Relaxed crystal structures

SrCuScF6 (P-62m), relaxed in r2SCAN:
{"group": "P-62m", "cell": {"a": 5.643, "c": 8.205}, "sites": [["Sr", "2e", 0, 0, 0.2437], ["Cu", "2c", "1/3", "2/3", 0], ["Sc", "2d", "1/3", "2/3", 0.5], ["F", "3f", 0.2881, 0, 0], ["F", "3g", 0.7453, 0, 0.5], ["F", "6i", 0.4264, 0, 0.3247]]}

SrCuScF6 (P-31c), relaxed in r2SCAN:
{"group": "P-31c", "cell": {"a": 5.492, "c": 10.516}, "sites": [["Sr", "2b", 0, 0, 0], ["Cu", "2c", "1/3", "2/3", 0.25], ["Sc", "2d", "2/3", "1/3", 0.25], ["F", "12i", 0.3667, 0.029, 0.1399]]}

SrCuScF6 (C2/m), relaxed in r2SCAN:
{"group": "C2/m", "cell": {"a": 22.174, "b": 3.959, "c": 6.991, "beta": 98.02}, "sites": [["Sr", "4i", 0.3602, 0, 0.2777], ["Cu", "2a", 0, 0, 0], ["Cu", "2c", 0, 0, 0.5], ["Sc", "4i", 0.1657, 0, 0.2241], ["F", "4i", 0.0607, 0, 0.7005], ["F", "4i", 0.0713, 0, 0.1665], ["F", "4i", 0.1549, 0, 0.5042], ["F", "4i", 0.1666, 0, 0.9346], ["F", "4i", 0.2541, 0, 0.2786], ["F", "4i", 0.3421, 0, 0.7973]]}

CuF (P3121), relaxed in r2SCAN:
{"group": "P3_121", "cell": {"a": 3.662, "c": 6.825}, "sites": [["Cu", "3a", 0.7499, 0, "1/3"], ["F", "3b", 0.4683, 0, "5/6"]]}

SrCuScF6 (P-1), relaxed in r2SCAN:
{"group": "P-1", "cell": {"a": 4.069, "b": 4, "c": 15.718, "alpha": 92.76, "beta": 81.11, "gamma": 93.78}, "sites": [["Sr", "2i", 0.8741, 0.7278, 0.2913], ["Sc", "2i", 0.6912, 0.0227, 0.0939], ["Cu", "2i", 0.748, 0.2535, 0.5009], ["F", "2i", 0.2216, 0.0047, 0.049], ["F", "2i", 0.7162, 0.5162, 0.0683], ["F", "2i", 0.9021, 0.2195, 0.1964], ["F", "2i", 0.4196, 0.8139, 0.2007], ["F", "2i", 0.8178, 0.2391, 0.3841], ["F", "2i", 0.3199, 0.7328, 0.3822]]}

SrCuScF6 (C2/m), relaxed in r2SCAN:
{"group": "C2/m", "cell": {"a": 7.985, "b": 7.863, "c": 15.852, "beta": 90.25}, "sites": [["Sr", "8j", 0.2471, 0.2533, 0.2983], ["Sc", "4i", 0.8716, 0, 0.0826], ["Sc", "4i", 0.401, 0, 0.1267], ["Cu", "4i", 0.3192, 0, 0.4988], ["Cu", "4h", 0, 0.1788, 0.5], ["F", "4i", 0.1229, 0, 0.05], ["F", "4i", 0.6222, 0, 0.0627], ["F", "8j", 0.859, 0.257, 0.0795], ["F", "4i", 0.2066, 0, 0.2076], ["F", "4i", 0.837, 0, 0.2066], ["F", "8j", 0.4992, 0.1619, 0.2163], ["F", "4i", 0.3111, 0, 0.3847], ["F", "4i", 0.6852, 0, 0.3868], ["F", "8j", 0.4985, 0.3152, 0.3854]]}

SrCuScF6 (P4mm), relaxed in r2SCAN:
{"group": "P4mm", "cell": {"a": 4.033, "c": 65.818}, "sites": [["Sc", "1a", 0, 0, 0.0293], ["Sc", "1a", 0, 0, 0.0906], ["Sc", "1a", 0, 0, 0.1519], ["Sc", "1a", 0, 0, 0.2132], ["Sc", "1a", 0, 0, 0.2745], ["Sc", "1a", 0, 0, 0.3358], ["Sc", "1a", 0, 0, 0.3971], ["Sc", "1a", 0, 0, 0.4586], ["F", "2c", 0.5, 0, 0.0301], ["F", "2c", 0.5, 0, 0.0916], ["F", "2c", 0.5, 0, 0.1529], ["F", "2c", 0.5, 0, 0.2141], ["F", "2c", 0.5, 0, 0.2754], ["F", "2c", 0.5, 0, 0.3367], ["F", "2c", 0.5, 0, 0.398], ["F", "2c", 0.5, 0, 0.4605], ["F", "1a", 0, 0, -0.0006], ["F", "1a", 0, 0, 0.0606], ["F", "1a", 0, 0, 0.1219], ["F", "1a", 0, 0, 0.1831], ["F", "1a", 0, 0, 0.2444], ["F", "1a", 0, 0, 0.3057], ["F", "1a", 0, 0, 0.367], ["F", "1a", 0, 0, 0.4283], ["F", "1a", 0, 0, 0.4888], ["Sr", "1b", 0.5, 0.5, 0.5056], ["F", "2c", 0.5, 0, 0.5227], ["Sr", "1a", 0, 0, 0.5485], ["F", "1b", 0.5, 0.5, 0.5486], ["Cu", "1b", 0.5, 0.5, 0.5783], ["F", "2c", 0.5, 0, 0.5753], ["F", "1b", 0.5, 0.5, 0.6072], ["Sr", "1a", 0, 0, 0.6179], ["F", "2c", 0.5, 0, 0.6375], ["Sr", "1b", 0.5, 0.5, 0.6606], ["F", "1a", 0, 0, 0.6642], ["Cu", "1a", 0, 0, 0.6929], ["F", "2c", 0.5, 0, 0.6914], ["F", "1a", 0, 0, 0.7213], ["Sr", "1b", 0.5, 0.5, 0.7302], ["F", "2c", 0.5, 0, 0.7504], ["Sr", "1a", 0, 0, 0.7729], ["F", "1b", 0.5, 0.5, 0.7773], ["Cu", "1b", 0.5, 0.5, 0.8057], ["F", "2c", 0.5, 0, 0.8041], ["F", "1b", 0.5, 0.5, 0.8339], ["Sr", "1a", 0, 0, 0.8438], ["F", "2c", 0.5, 0, 0.8634], ["Sr", "1b", 0.5, 0.5, 0.8861], ["F", "1a", 0, 0, 0.8914], ["Cu", "1a", 0, 0, 0.9229], ["F", "2c", 0.5, 0, 0.9175], ["Cu", "2c", 0.5, 0, 0.9486], ["Cu", "1a", 0, 0, 0.9694], ["Cu", "1b", 0.5, 0.5, 0.9685]]}

SrCuScF6 (P-1), relaxed in r2SCAN:
{"group": "P-1", "cell": {"a": 5.872, "b": 5.454, "c": 15.669, "alpha": 84.56, "beta": 82.19, "gamma": 90.71}, "sites": [["Sr", "2i", 0.571, 0.5562, 0.2936], ["Sr", "2i", 0.0715, 0.0513, 0.2942], ["Sc", "2i", 0.8343, 0.0928, 0.0955], ["Sc", "2i", 0.3345, 0.5999, 0.0948], ["Cu", "2i", 0.8178, 0.3261, 0.498], ["Cu", "2i", 0.6799, 0.8249, 0.5006], ["F", "2i", 0.7914, 0.2715, 0.2047], ["F", "2i", 0.3194, 0.8019, 0.1998], ["F", "2i", 0.8533, 0.8284, 0.1965], ["F", "2i", 0.3291, 0.3516, 0.2003], ["F", "2i", 0.1109, 0.864, 0.0484], ["F", "2i", 0.6053, 0.3602, 0.0508], ["F", "2i", 0.095, 0.3531, 0.0708], ["F", "2i", 0.6066, 0.8452, 0.0664], ["F", "2i", 0.8558, 0.353, 0.3805], ["F", "2i", 0.2301, 0.7146, 0.3848], ["F", "2i", 0.7272, 0.8482, 0.3833], ["F", "2i", 0.353, 0.2125, 0.3822]]}

SrCuScF6 (P-1), relaxed in r2SCAN:
{"group": "P-1", "cell": {"a": 4.013, "b": 3.983, "c": 45.38, "alpha": 86.26, "beta": 89.25, "gamma": 96.57}, "sites": [["Sr", "2i", 0.0097, 0.6008, 0.1002], ["Sr", "2i", 0.0113, 0.6159, 0.2139], ["Sr", "2i", 0.0228, -0.1791, 0.4146], ["Sc", "2i", 0.7379, -0.0212, 0.0325], ["Sc", "2i", 0.2828, 0.238, 0.2815], ["Sc", "2i", 0.7592, 0.1957, 0.3466], ["Cu", "2i", 0.5106, 0.1084, 0.157], ["Cu", "2i", 0.2708, 0.4876, 0.4833], ["Cu", "2i", 0.7377, 0.038, 0.4833], ["F", "2i", 0.2467, 0.9881, 0.0169], ["F", "2i", 0.7569, 0.4846, 0.0239], ["F", "2i", 0.0041, 0.1315, 0.0681], ["F", "2i", 0.5088, 0.7182, 0.0687], ["F", "2i", 0.4469, 0.2359, 0.1168], ["F", "2i", 0.1997, 0.3856, 0.1694], ["F", "2i", 0.8212, 0.8309, 0.1446], ["F", "2i", 0.5741, -0.0192, 0.1972], ["F", "2i", 0.5122, 0.4985, 0.2453], ["F", "2i", 0.0168, 0.0853, 0.2459], ["F", "2i", 0.2635, 0.7321, 0.2901], ["F", "2i", 0.7739, 0.2288, 0.2972], ["F", "2i", 0.2673, 0.2043, 0.3309], ["F", "2i", 0.7748, 0.7014, 0.338], ["F", "2i", 0.0256, 0.3536, 0.3821], ["F", "2i", 0.5265, -0.0628, 0.3828], ["F", "2i", 0.0111, 0.2923, 0.4479], ["F", "2i", 0.5135, -0.2112, 0.4463]]}

Sr3Cu2ZnSc3F18 (P-1), no spin, relaxed in r2SCAN:
{"group": "P-1", "cell": {"a": 3.985, "b": 3.949, "c": 45.54, "alpha": 86.48, "beta": 89.34, "gamma": 95.31}, "sites": [["Sr", "2i", 0.0395, 0.6301, 0.1008], ["Sr", "2i", -0.0131, 0.599, 0.2132], ["Sr", "2i", 0.019, -0.1845, 0.4145], ["Sc", "2i", 0.741, -0.0145, 0.0327], ["Sc", "2i", 0.2651, 0.2211, 0.2809], ["Sc", "2i", 0.7448, 0.1837, 0.3464], ["Zn", "2i", 0.5439, 0.1449, 0.1572], ["Cu", "2i", 0.2657, 0.4927, 0.4832], ["Cu", "2i", 0.7409, 0.0316, 0.4832], ["F", "2i", 0.2464, 0.9841, 0.0173], ["F", "2i", 0.7496, 0.4898, 0.0229], ["F", "2i", 0.0045, 0.1548, 0.0678], ["F", "2i", 0.5327, 0.7155, 0.0694], ["F", "2i", 0.3935, 0.1593, 0.1162], ["F", "2i", 0.0555, 0.2386, 0.1683], ["F", "2i", 0.6542, 0.6649, 0.1461], ["F", "2i", 0.522, -0.0446, 0.1981], ["F", "2i", 0.4887, 0.4818, 0.2448], ["F", "2i", -0.0031, 0.0667, 0.2454], ["F", "2i", 0.247, 0.7155, 0.2901], ["F", "2i", 0.7573, 0.2147, 0.2967], ["F", "2i", 0.2512, 0.1887, 0.3307], ["F", "2i", 0.7566, 0.6889, 0.337], ["F", "2i", 0.0117, 0.3467, 0.3817], ["F", "2i", 0.5206, -0.0759, 0.3827], ["F", "2i", 0.01, 0.2891, 0.4477], ["F", "2i", 0.5112, -0.2136, 0.4466]]}

SrCuScF6 (P1), relaxed in r2SCAN:
{"group": "P1", "cell": {"a": 4.051, "b": 3.991, "c": 61.562, "alpha": 80.83, "beta": 86.78, "gamma": 93.08}, "sites": [["Sr", "1a", 0.956, 0.507, 0.0749], ["Sr", "1a", 1.0097, 0.4587, 0.3114], ["Sr", "1a", 1.0635, 0.4105, 0.5479], ["Sr", "1a", 1.1207, 0.3675, 0.7845], ["Sr", "1a", 0.0093, 0.5195, 0.9254], ["Sr", "1a", 0.0639, 0.472, 0.162], ["Sr", "1a", 0.1177, 0.4238, 0.3985], ["Sr", "1a", 0.1714, 0.3756, 0.635], ["Sc", "1a", 0.7064, 0.9629, 0.0243], ["Sc", "1a", 0.76, 0.9147, 0.2608], ["Sc", "1a", 0.8138, 0.8665, 0.4973], ["Sc", "1a", 0.8676, 0.8183, 0.7338], ["Sc", "1a", 0.2602, 0.0653, 0.976], ["Sc", "1a", 0.3137, 0.016, 0.2125], ["Sc", "1a", 0.3674, -0.0322, 0.449], ["Sc", "1a", 0.4212, -0.0804, 0.6855], ["Cu", "1a", 0.5101, -0.0101, 0.1184], ["Cu", "1a", 0.5638, -0.0584, 0.3549], ["Cu", "1a", 0.6176, -0.1065, 0.5914], ["Cu", "1a", 0.5707, 0.2182, 0.8394], ["Cu", "1a", 0.0932, 0.7365, 0.8386], ["Cu", "1a", 0.5745, 0.6592, 0.8616], ["Cu", "1a", 0.045, 0.1823, 0.8618], ["Cu", "1a", 0.5217, 0.1015, 0.8836], ["F", "1a", 0.2211, 0.9789, 0.0125], ["F", "1a", 0.2747, 0.9301, 0.2491], ["F", "1a", 0.3284, 0.882, 0.4856], ["F", "1a", 0.3821, 0.8337, 0.7221], ["F", "1a", 0.7454, 0.0492, 0.9874], ["F", "1a", 0.799, 0.001, 0.224], ["F", "1a", 0.8528, -0.0471, 0.4605], ["F", "1a", 0.9066, -0.0953, 0.697], ["F", "1a", 0.72, 0.4771, 0.0175], ["F", "1a", 0.7737, 0.4288, 0.254], ["F", "1a", 0.8275, 0.3806, 0.4905], ["F", "1a", 0.8813, 0.3326, 0.7269], ["F", "1a", 0.2446, 0.5514, 0.9826], ["F", "1a", 0.2995, 0.5024, 0.219], ["F", "1a", 0.3532, 0.4542, 0.4556], ["F", "1a", 0.407, 0.4061, 0.6921], ["F", "1a", 0.9545, 0.0785, 0.0503], ["F", "1a", 1.0083, 0.0302, 0.2868], ["F", "1a", 1.0621, -0.0179, 0.5233], ["F", "1a", 1.1137, -0.064, 0.7598], ["F", "1a", 0.0153, 0.9506, 0.9496], ["F", "1a", 0.0659, 0.9016, 0.1863], ["F", "1a", 0.1196, 0.8534, 0.4228], ["F", "1a", 0.1735, 0.8052, 0.6593], ["F", "1a", 0.4729, 0.6715, 0.0517], ["F", "1a", 0.5267, 0.6233, 0.2882], ["F", "1a", 0.5804, 0.5751, 0.5247], ["F", "1a", 0.6358, 0.5238, 0.7612], ["F", "1a", 0.494, 0.3586, 0.9485], ["F", "1a", 0.5469, 0.308, 0.1849], ["F", "1a", 0.6007, 0.2598, 0.4214], ["F", "1a", 0.6545, 0.2115, 0.6579], ["F", "1a", 0.423, 0.3769, 0.0979], ["F", "1a", 0.4767, 0.3286, 0.3344], ["F", "1a", 0.5305, 0.2805, 0.5709], ["F", "1a", 0.8687, 0.9358, 0.0984], ["F", "1a", 0.9224, 0.8876, 0.3349], ["F", "1a", 0.9762, 0.8394, 0.5714], ["F", "1a", 0.5971, 0.6021, 0.1386], ["F", "1a", 0.6509, 0.5538, 0.3752], ["F", "1a", 0.7047, 0.5056, 0.6117], ["F", "1a", 0.1505, 0.0441, 0.1382], ["F", "1a", 0.2042, -0.0042, 0.3747], ["F", "1a", 0.258, -0.0523, 0.6112], ["F", "1a", 0.5969, 0.2987, 0.8085], ["F", "1a", 1.1007, 0.8076, 0.8077], ["F", "1a", 0.5361, 0.6039, 0.9017], ["F", "1a", 0.0493, 0.0861, 0.9012]]}

SrCuScF6 (P-1), relaxed in r2SCAN:
{"group": "P-1", "cell": {"a": 5.555, "b": 5.574, "c": 31.517, "alpha": 85.29, "beta": 89.98, "gamma": 89.38}, "sites": [["Cu", "1a", 0, 0, 0], ["Cu", "1e", 0.5, 0.5, 0], ["Cu", "2i", 0.9167, 0.6403, 0.4741], ["Cu", "2i", 0.3988, 0.3915, 0.474], ["Cu", "2i", 0.252, -0.031, 0.4995], ["Sr", "2i", 0.495, 0.9612, 0.0854], ["Sr", "2i", 1.001, 0.4551, 0.0854], ["Sr", "2i", 0.4808, 0.7994, 0.3874], ["Sr", "2i", 0.9732, 0.2877, 0.3884], ["Sc", "2i", 0.5925, 0.5123, 0.1727], ["Sc", "2i", 0.1172, 0.0268, 0.1945], ["Sc", "2i", 0.8599, 0.7291, 0.2793], ["Sc", "2i", 0.3821, 0.2436, 0.3002], ["F", "2i", 0.3236, 0.3042, 0.041], ["F", "2i", 0.6687, 0.6492, 0.0426], ["F", "2i", 0.8256, 0.1488, 0.0423], ["F", "2i", 0.1682, 0.8058, 0.0424], ["F", "2i", 0.3325, 0.5992, 0.1274], ["F", "2i", 0.6577, 0.2739, 0.1273], ["F", "2i", 0.7907, 0.7288, 0.132], ["F", "2i", 0.1574, 0.0959, 0.1322], ["F", "2i", 0.8736, 0.2958, 0.197], ["F", "2i", 0.3865, 0.7807, 0.1972], ["F", "2i", 0.3691, 0.2722, 0.2049], ["F", "2i", 0.8637, 0.766, 0.212], ["F", "2i", 0.1127, 0.9923, 0.2621], ["F", "2i", 0.6097, 0.4814, 0.2694], ["F", "2i", 0.1045, 0.4618, 0.2762], ["F", "2i", 0.5888, 0.9727, 0.2769], ["F", "2i", 0.1855, 0.0252, 0.3416], ["F", "2i", 0.8211, 0.6579, 0.3417], ["F", "2i", 0.6435, 0.154, 0.3464], ["F", "2i", 0.3188, 0.4765, 0.3463], ["F", "2i", 0.1516, 0.5997, 0.4263], ["F", "2i", 0.6558, 0.464, 0.4299], ["F", "2i", 0.7798, 0.9694, 0.4394], ["F", "2i", 0.2799, 0.0714, 0.4383]]}

SrCuScF6 (P321), relaxed in r2SCAN:
{"group": "P321", "cell": {"a": 8.793, "c": 5.697}, "sites": [["Sr", "3e", 0.4382, 0, 0], ["Cu", "3f", 0.8127, 0, 0.5], ["Sc", "1a", 0, 0, 0], ["Sc", "2d", "1/3", "2/3", 0.4505], ["F", "6g", 0.1199, 0.9002, 0.7981], ["F", "6g", 0.398, 0.5288, 0.658], ["F", "6g", 0.2098, 0.7472, 0.2146]]}

SrScF5 (P-1), relaxed in r2SCAN:
{"group": "P-1", "cell": {"a": 4.063, "b": 3.996, "c": 12.098, "alpha": 92.22, "beta": 97.71, "gamma": 93.84}, "sites": [["Sr", "2i", 0.1998, 0.7383, 0.3781], ["Sc", "2i", 0.7966, 0.0266, 0.1218], ["F", "2i", 0.2763, 0.0063, 0.0635], ["F", "2i", 0.7918, 0.519, 0.0885], ["F", "2i", 0.1226, 0.2277, 0.2545], ["F", "2i", 0.6443, 0.8229, 0.2605], ["F", "2i", 0.251, 0.2543, 0.5008]]}

SrCuScF6 (P21), relaxed in r2SCAN:
{"group": "P2_1", "cell": {"a": 5.642, "b": 5.497, "c": 16.055, "beta": 98.94}, "sites": [["Sr", "2a", 0.6507, 0.5, 0.2983], ["Sr", "2a", 0.1632, 0.987, 0.2971], ["Sc", "2a", 0.4286, 0.8843, 0.0715], ["Sc", "2a", 0.9771, 0.396, 0.1297], ["Cu", "2a", 0.0679, 0.3136, 0.4993], ["Cu", "2a", 0.4287, 0.6702, 0.5015], ["F", "2a", 0.6388, 0.1893, 0.0563], ["F", "2a", 0.1915, 0.6089, 0.0735], ["F", "2a", 0.138, 0.097, 0.0813], ["F", "2a", 0.6986, 0.632, 0.066], ["F", "2a", 0.8268, 0.1995, 0.2131], ["F", "2a", 0.4647, 0.8432, 0.1954], ["F", "2a", 0.9463, 0.6612, 0.2151], ["F", "2a", 0.2784, 0.3379, 0.2176], ["F", "2a", 0.0093, 0.3065, 0.385], ["F", "2a", 0.3836, 0.6785, 0.387], ["F", "2a", 0.8841, 0.8093, 0.3862], ["F", "2a", 0.5132, 0.1745, 0.3841]]}

SrCuScF6 (P-1), relaxed in r2SCAN:
{"group": "P-1", "cell": {"a": 4.346, "b": 5.442, "c": 18.52, "alpha": 88.64, "beta": 89.72, "gamma": 87.62}, "sites": [["Sr", "2i", -0.0135, 0.253, 0.364], ["Sr", "2i", 0.5113, 0.2371, 0.7637], ["Cu", "2i", 0.2503, 0.3655, 0.9732], ["Cu", "2i", 0.2515, 0.8992, 0.0227], ["Sc", "2i", 0.0159, 0.277, 0.1614], ["Sc", "2i", 0.5055, 0.7555, 0.4397], ["F", "2i", -0.0269, 0.7658, 0.4012], ["F", "2i", 0.0251, 0.9795, 0.7558], ["F", "2i", -0.0078, 0.5095, 0.2498], ["F", "2i", 0.2217, 0.3828, 0.8727], ["F", "2i", 0.2378, 0.8423, 0.9235], ["F", "2i", 0.2475, 0.9439, 0.1227], ["F", "2i", 0.2527, 0.4198, 0.0723], ["F", "2i", 0.2665, 0.5922, 0.5228], ["F", "2i", 0.2726, 0.0932, 0.4741], ["F", "2i", 0.5084, 0.999, 0.6491], ["F", "2i", 0.4725, 0.5131, 0.3558], ["F", "2i", 0.4744, 0.2841, 0.2011]]}
